Relaxed structures: GaAs/AlAs0.5P0.5 on GaAs(001)

Each layer is strained to the substrate's lattice, and an alloy is one quasirandom cell.

A superlattice of the two layers (Al24As38Ga24P10), relaxed in r2SCAN:
96
Lattice="7.9917 0 0 0 7.9917 0 0 0 33.3657" pbc="T T T"
Ga 0 3.999 0.746
Ga 3.996 4.032 0.717
Ga 0.009 7.988 0.732
Ga 3.987 7.956 0.703
As 2.005 4.003 2.14
As 5.986 4.003 2.139
As 2.006 7.984 2.138
As 5.987 7.985 2.121
Ga 2.007 1.997 3.538
Ga 5.985 1.995 3.534
Ga 5.993 5.997 3.546
Ga 1.999 5.993 3.552
As 7.991 1.996 4.942
As 3.997 1.996 4.957
As 3.997 5.995 4.959
As 7.99 5.995 4.957
Ga 0 0.003 6.363
Ga 3.996 0 6.368
Ga 3.997 3.995 6.366
Ga 7.991 3.993 6.361
As 1.997 0.001 7.775
As 5.995 0.001 7.774
As 1.997 3.995 7.774
As 5.995 3.994 7.774
Ga 1.998 1.997 9.186
Ga 5.994 1.998 9.184
Ga 1.997 5.994 9.184
Ga 5.994 5.994 9.182
As 3.997 1.997 10.593
As 7.99 1.997 10.593
As 3.997 5.995 10.594
As 7.99 5.995 10.593
Ga 3.999 0.001 12.005
Ga 7.988 0 12.003
Ga 0 3.996 11.998
Ga 3.996 3.995 12
As 1.996 0.002 13.407
As 5.995 0.002 13.423
As 1.996 3.994 13.406
As 5.995 3.994 13.408
Ga 1.992 1.998 14.819
Ga 5.999 2.007 14.831
Ga 1.998 5.994 14.808
Ga 5.993 5.985 14.823
As 3.989 2.006 16.231
As 0.007 5.986 16.23
As 3.989 5.986 16.229
As 0.006 2.006 16.252
Al 3.993 0 17.619
Al 0.002 7.98 17.635
Al 0.041 4.008 17.666
Al 3.956 3.996 17.651
P 2.006 4.005 19.019
As 5.987 4.004 19.031
As 2.005 7.984 19.038
As 5.986 7.983 19.037
Al 5.992 2.001 20.429
Al 2.001 2.05 20.379
Al 2.037 5.943 20.411
Al 5.952 5.99 20.461
As 0.017 2.014 21.813
As 3.98 2.013 21.813
As 0.015 5.978 21.807
P 3.979 5.977 21.796
Al 3.947 7.94 23.147
Al 0.003 4 23.241
Al 3.992 4.046 23.192
Al 0.051 7.988 23.195
P 2.013 4.011 24.532
P 5.978 4.012 24.53
P 2.015 7.976 24.534
As 5.979 7.977 24.531
Al 2.046 2.001 25.825
Al 5.945 2.047 25.869
Al 5.991 5.946 25.913
Al 2.002 5.99 25.868
As 0.015 2.013 27.208
P 3.979 2.014 27.207
P 0.016 5.977 27.203
P 3.981 5.978 27.206
Al 3.945 3.999 28.545
Al 0.003 7.94 28.543
Al 3.992 7.989 28.497
Al 0.052 4.046 28.591
P 2.015 4.014 29.943
As 5.979 4.013 29.924
As 2.014 7.975 29.932
As 5.977 7.973 29.925
Al 2 2.039 31.273
Al 5.993 2 31.304
Al 2.055 5.955 31.33
Al 5.936 5.99 31.361
As 0.008 2.005 32.694
As 3.988 2.005 32.694
As 0.007 5.987 32.69
P 3.988 5.986 32.716
